Relaxed surfaces of WNi3 (I4/mmm)

Miller indices refer to the conventional cell with roughly a = 3.6 Å, c = 7.2 Å. A slab's termination, or an adsorbate's site, needn't be the most stable one. Unless it was free, the lattice is the bulk crystal's, which may come from another functional.

A (112) slab (15 Ni and 5 W atoms), relaxed in RPBE:
20
Lattice="4.5296 0 0 0 5.1081 0 0 0 23.1772" pbc="T T F"
Ni 0.021 2.554 7.347
Ni 2.29 1.283 7.382
Ni 2.29 3.825 7.382
W 4.517 0 7.493
W 3.125 2.554 9.385
Ni 3.105 0 9.5
Ni 0.836 1.278 9.497
Ni 0.836 3.83 9.497
W 1.649 0 11.589
Ni 3.914 1.289 11.589
Ni 1.649 2.554 11.589
Ni 3.914 3.819 11.589
Ni 0.194 0 13.677
Ni 2.463 1.278 13.68
Ni 2.463 3.83 13.68
W 0.174 2.554 13.792
W 3.311 0 15.685
Ni 1.009 1.283 15.795
Ni 3.278 2.554 15.83
Ni 1.009 3.825 15.795

A (112) slab with C added as an adsorbate (1 C, 30 Ni and 10 W atoms), relaxed in RPBE with the first 24 atoms held:
41
Lattice="4.5296 5.1081 0 -4.5296 5.1081 0 0 0 23.1772" pbc="T T F"
Ni 0.021 2.554 6.097
Ni -2.239 3.825 6.132
Ni 2.29 3.825 6.132
Ni -2.239 6.391 6.132
Ni 2.29 6.391 6.132
Ni 0.021 7.662 6.097
W -0.013 5.108 6.243
W 4.517 5.108 6.243
W -1.404 2.554 8.135
W -1.404 7.662 8.135
Ni 0.836 1.278 8.247
Ni 0.836 3.83 8.247
Ni -1.425 5.108 8.25
Ni 3.105 5.108 8.25
Ni 0.836 6.386 8.247
Ni 0.836 8.938 8.247
Ni -0.615 1.289 10.339
Ni 1.649 2.554 10.339
Ni -0.615 3.819 10.339
W -2.88 5.108 10.339
W 1.649 5.108 10.339
Ni -0.615 6.397 10.339
Ni 1.649 7.662 10.339
Ni -0.615 8.927 10.339
Ni -2.078 3.839 12.446
Ni 2.462 3.834 12.411
Ni -4.324 5.086 12.436
Ni 0.196 5.1 12.412
Ni -2.076 6.384 12.416
Ni 2.464 6.392 12.428
W 0.18 2.552 12.517
W 0.175 7.644 12.528
W 3.285 5.117 14.427
Ni 1.009 1.304 14.5
Ni 1.048 3.857 14.512
W -1.193 5.204 14.547
Ni 1 6.399 14.557
Ni -1.267 7.701 14.563
Ni 0.931 8.959 14.62
Ni -1.249 2.459 14.655
C -2.022 3.82 15.608

A (112) slab with C added as an adsorbate (1 C, 30 Ni and 10 W atoms), relaxed in RPBE with the first 24 atoms held:
41
Lattice="4.5296 5.1081 0 -4.5296 5.1081 0 0 0 23.1772" pbc="T T F"
Ni 0.021 2.554 6.097
Ni -2.239 3.825 6.132
Ni 2.29 3.825 6.132
Ni -2.239 6.391 6.132
Ni 2.29 6.391 6.132
Ni 0.021 7.662 6.097
W -0.013 5.108 6.243
W 4.517 5.108 6.243
W -1.404 2.554 8.135
W -1.404 7.662 8.135
Ni 0.836 1.278 8.247
Ni 0.836 3.83 8.247
Ni -1.425 5.108 8.25
Ni 3.105 5.108 8.25
Ni 0.836 6.386 8.247
Ni 0.836 8.938 8.247
Ni -0.615 1.289 10.339
Ni 1.649 2.554 10.339
Ni -0.615 3.819 10.339
W -2.88 5.108 10.339
W 1.649 5.108 10.339
Ni -0.615 6.397 10.339
Ni 1.649 7.662 10.339
Ni -0.615 8.927 10.339
Ni -2.064 3.833 12.432
Ni 2.448 3.835 12.443
Ni -4.329 5.105 12.432
Ni 0.195 5.089 12.42
Ni -2.089 6.409 12.384
Ni 2.465 6.394 12.446
W 0.177 2.542 12.505
W 0.173 7.65 12.526
W 3.324 5.086 14.438
Ni 1.029 1.25 14.522
W -1.232 5.169 14.506
Ni 1.014 6.384 14.521
Ni 0.991 8.92 14.544
Ni 1.102 3.779 14.634
Ni -1.242 7.676 14.575
Ni -1.251 2.464 14.659
C -0.459 3.815 15.641

A (112) slab with O added as an adsorbate (30 Ni, 1 O and 10 W atoms), relaxed in RPBE with the first 24 atoms held:
41
Lattice="4.5296 5.1081 0 -4.5296 5.1081 0 0 0 23.1772" pbc="T T F"
Ni 0.021 2.554 6.097
Ni -2.239 3.825 6.132
Ni 2.29 3.825 6.132
Ni -2.239 6.391 6.132
Ni 2.29 6.391 6.132
Ni 0.021 7.662 6.097
W -0.013 5.108 6.243
W 4.517 5.108 6.243
W -1.404 2.554 8.135
W -1.404 7.662 8.135
Ni 0.836 1.278 8.247
Ni 0.836 3.83 8.247
Ni -1.425 5.108 8.25
Ni 3.105 5.108 8.25
Ni 0.836 6.386 8.247
Ni 0.836 8.938 8.247
Ni -0.615 1.289 10.339
Ni 1.649 2.554 10.339
Ni -0.615 3.819 10.339
W -2.88 5.108 10.339
W 1.649 5.108 10.339
Ni -0.615 6.397 10.339
Ni 1.649 7.662 10.339
Ni -0.615 8.927 10.339
Ni -2.059 3.837 12.424
Ni 2.46 3.829 12.418
Ni -4.329 5.109 12.417
Ni 0.203 5.108 12.409
Ni -2.059 6.38 12.424
Ni 2.459 6.388 12.418
W 0.18 2.562 12.509
W 0.18 7.655 12.508
W 3.3 5.11 14.399
Ni 1.003 1.288 14.498
Ni -1.22 2.544 14.547
Ni 1.021 3.826 14.504
Ni 1.021 6.393 14.504
Ni -1.22 7.675 14.547
Ni 1.003 8.93 14.497
W -1.207 5.109 14.888
O -1.386 5.108 16.596

A (112) slab with O added as an adsorbate (30 Ni, 1 O and 10 W atoms), relaxed in RPBE with the first 24 atoms held:
41
Lattice="4.5296 5.1081 0 -4.5296 5.1081 0 0 0 23.1772" pbc="T T F"
Ni 0.021 2.554 6.097
Ni -2.239 3.825 6.132
Ni 2.29 3.825 6.132
Ni -2.239 6.391 6.132
Ni 2.29 6.391 6.132
Ni 0.021 7.662 6.097
W -0.013 5.108 6.243
W 4.517 5.108 6.243
W -1.404 2.554 8.135
W -1.404 7.662 8.135
Ni 0.836 1.278 8.247
Ni 0.836 3.83 8.247
Ni -1.425 5.108 8.25
Ni 3.105 5.108 8.25
Ni 0.836 6.386 8.247
Ni 0.836 8.938 8.247
Ni -0.615 1.289 10.339
Ni 1.649 2.554 10.339
Ni -0.615 3.819 10.339
W -2.88 5.108 10.339
W 1.649 5.108 10.339
Ni -0.615 6.397 10.339
Ni 1.649 7.662 10.339
Ni -0.615 8.927 10.339
Ni -2.064 3.836 12.425
Ni 2.453 3.823 12.429
Ni -4.326 5.115 12.416
Ni 0.212 5.121 12.386
Ni -2.063 6.374 12.449
Ni 2.464 6.397 12.409
W 0.175 2.562 12.549
W 0.157 7.661 12.542
W 3.304 5.105 14.397
Ni 0.987 3.851 14.54
Ni 1.059 6.374 14.497
Ni 1.017 8.899 14.492
Ni 0.948 1.28 14.592
Ni -1.244 2.566 14.583
W -1.184 5.106 14.558
Ni -1.257 7.758 14.666
O -1.962 6.108 15.871

A (112) slab (30 Ni and 10 W atoms), relaxed in RPBE with the first 24 atoms held:
40
Lattice="4.5296 5.1081 0 -4.5296 5.1081 0 0 0 23.1772" pbc="T T F"
Ni 0.021 2.554 6.097
Ni -2.239 3.825 6.132
Ni 2.29 3.825 6.132
Ni -2.239 6.391 6.132
Ni 2.29 6.391 6.132
Ni 0.021 7.662 6.097
W -0.013 5.108 6.243
W 4.517 5.108 6.243
W -1.404 2.554 8.135
W -1.404 7.662 8.135
Ni 0.836 1.278 8.247
Ni 0.836 3.83 8.247
Ni -1.425 5.108 8.25
Ni 3.105 5.108 8.25
Ni 0.836 6.386 8.247
Ni 0.836 8.938 8.247
Ni -0.615 1.289 10.339
Ni 1.649 2.554 10.339
Ni -0.615 3.819 10.339
W -2.88 5.108 10.339
W 1.649 5.108 10.339
Ni -0.615 6.397 10.339
Ni 1.649 7.662 10.339
Ni -0.615 8.927 10.339
Ni -2.065 3.831 12.429
Ni 2.464 3.831 12.43
Ni -4.334 5.109 12.424
Ni 0.195 5.108 12.424
Ni -2.066 6.386 12.429
Ni 2.464 6.386 12.429
W 0.176 2.554 12.542
W 0.176 7.662 12.542
W -1.215 5.109 14.432
W 3.315 5.11 14.432
Ni 1.013 1.284 14.544
Ni 1.012 3.826 14.544
Ni 1.013 6.392 14.544
Ni 1.012 8.935 14.543
Ni -1.249 2.555 14.58
Ni -1.249 7.664 14.579
